Relaxed crystal structures

YScN2 (R-3m), relaxed in r2SCAN:
{"group": "R-3m", "cell": {"a": 3.326, "c": 16.287}, "sites": [["Y", "3a", 0, 0, 0], ["Sc", "3b", 0, 0, 0.5], ["N", "6c", 0, 0, 0.2452]]}

Na2YScS4 (R-3m), relaxed in r2SCAN:
{"group": "R-3m", "cell": {"a": 3.871, "c": 39.542}, "sites": [["Y", "3a", 0, 0, 0], ["Sc", "3b", 0, 0, 0.5], ["Na", "6c", 0, 0, 0.2481], ["S", "6c", 0, 0, 0.1316], ["S", "6c", 0, 0, 0.3726]]}

Na2YScSe4 (R-3m), relaxed in r2SCAN:
{"group": "R-3m", "cell": {"a": 4.032, "c": 41.405}, "sites": [["Y", "3a", 0, 0, 0], ["Sc", "3b", 0, 0, 0.5], ["Na", "6c", 0, 0, 0.2482], ["Se", "6c", 0, 0, 0.1311], ["Se", "6c", 0, 0, 0.373]]}

YMgScS4 (Imma), relaxed in r2SCAN:
{"group": "Imma", "cell": {"a": 7.772, "b": 7.643, "c": 10.909}, "sites": [["Sc", "4a", 0, 0, 0], ["Y", "4d", 0.25, 0.25, 0.75], ["Mg", "4e", 0, 0.25, 0.3756], ["S", "8h", 0, 0.996, 0.2376], ["S", "8i", 0.2303, 0.25, -0.0005]]}

Rb2YScS4 (R-3m), relaxed in r2SCAN:
{"group": "R-3m", "cell": {"a": 3.961, "c": 45.709}, "sites": [["Y", "3a", 0, 0, 0], ["Sc", "3b", 0, 0, 0.5], ["Rb", "6c", 0, 0, 0.2483], ["S", "6c", 0, 0, 0.1371], ["S", "6c", 0, 0, 0.3665]]}

Na2YScSeS3 (R3m), relaxed in r2SCAN:
{"group": "R3m", "cell": {"a": 3.911, "c": 40.023}, "sites": [["Y", "3a", 0, 0, 0], ["Sc", "3a", 0, 0, 0.4966], ["Na", "3a", 0, 0, 0.2497], ["Na", "3a", 0, 0, 0.7503], ["S", "3a", 0, 0, 0.1292], ["S", "3a", 0, 0, 0.3717], ["S", "3a", 0, 0, 0.6282], ["Se", "3a", 0, 0, 0.8681]]}

NaLiYScSeS3 (R3m), relaxed in r2SCAN:
{"group": "R3m", "cell": {"a": 3.876, "c": 38.682}, "sites": [["Y", "3a", 0, 0, 0], ["Sc", "3a", 0, 0, 0.4896], ["Na", "3a", 0, 0, 0.2462], ["Li", "3a", 0, 0, 0.7466], ["S", "3a", 0, 0, 0.1207], ["S", "3a", 0, 0, 0.3735], ["S", "3a", 0, 0, 0.6266], ["Se", "3a", 0, 0, 0.8628]]}

Li2YScSe2S2 (R-3m), relaxed in r2SCAN:
{"group": "R-3m", "cell": {"a": 3.883, "c": 37.704}, "sites": [["Y", "3a", 0, 0, 0], ["Sc", "3b", 0, 0, 0.5], ["Li", "6c", 0, 0, 0.2514], ["Se", "6c", 0, 0, 0.126], ["S", "6c", 0, 0, 0.3745]]}

NaLiYScSeS3 (R3m), relaxed in r2SCAN:
{"group": "R3m", "cell": {"a": 3.877, "c": 77.309}, "sites": [["Y", "3a", 0, 0, 0], ["Y", "3a", 0, 0, 0.5001], ["Sc", "3a", 0, 0, 0.7449], ["Sc", "3a", 0, 0, 0.2518], ["Li", "3a", 0, 0, 0.3734], ["Li", "3a", 0, 0, 0.6267], ["Na", "3a", 0, 0, 0.1232], ["Na", "3a", 0, 0, 0.877], ["S", "3a", 0, 0, 0.6868], ["S", "3a", 0, 0, 0.0604], ["S", "3a", 0, 0, 0.8134], ["S", "3a", 0, 0, 0.1868], ["S", "3a", 0, 0, 0.5674], ["S", "3a", 0, 0, 0.3132], ["Se", "3a", 0, 0, 0.4315], ["Se", "3a", 0, 0, 0.9385]]}

NaLiYScSeS3 (R3m), relaxed in r2SCAN:
{"group": "R3m", "cell": {"a": 3.895, "c": 40.05}, "sites": [["Y", "3a", 0, 0, 0], ["Sc", "3a", 0, 0, 0.8306], ["Li", "3a", 0, 0, 0.5947], ["Na", "3a", 0, 0, 0.4195], ["S", "3a", 0, 0, 0.7039], ["S", "3a", 0, 0, 0.1284], ["S", "3a", 0, 0, 0.2931], ["Se", "3a", 0, 0, 0.534]]}

NaLiYScSeS3 (R-3m), relaxed in r2SCAN:
{"group": "R-3m", "cell": {"a": 3.877, "c": 77.253}, "sites": [["Li", "3a", 0, 0, 0], ["Li", "3b", 0, 0, 0.5], ["Se", "6c", 0, 0, 0.6881], ["Sc", "6c", 0, 0, 0.3748], ["S", "6c", 0, 0, 0.0592], ["Na", "6c", 0, 0, 0.7496], ["S", "6c", 0, 0, 0.4398], ["Y", "6c", 0, 0, 0.1265], ["S", "6c", 0, 0, 0.8133]]}
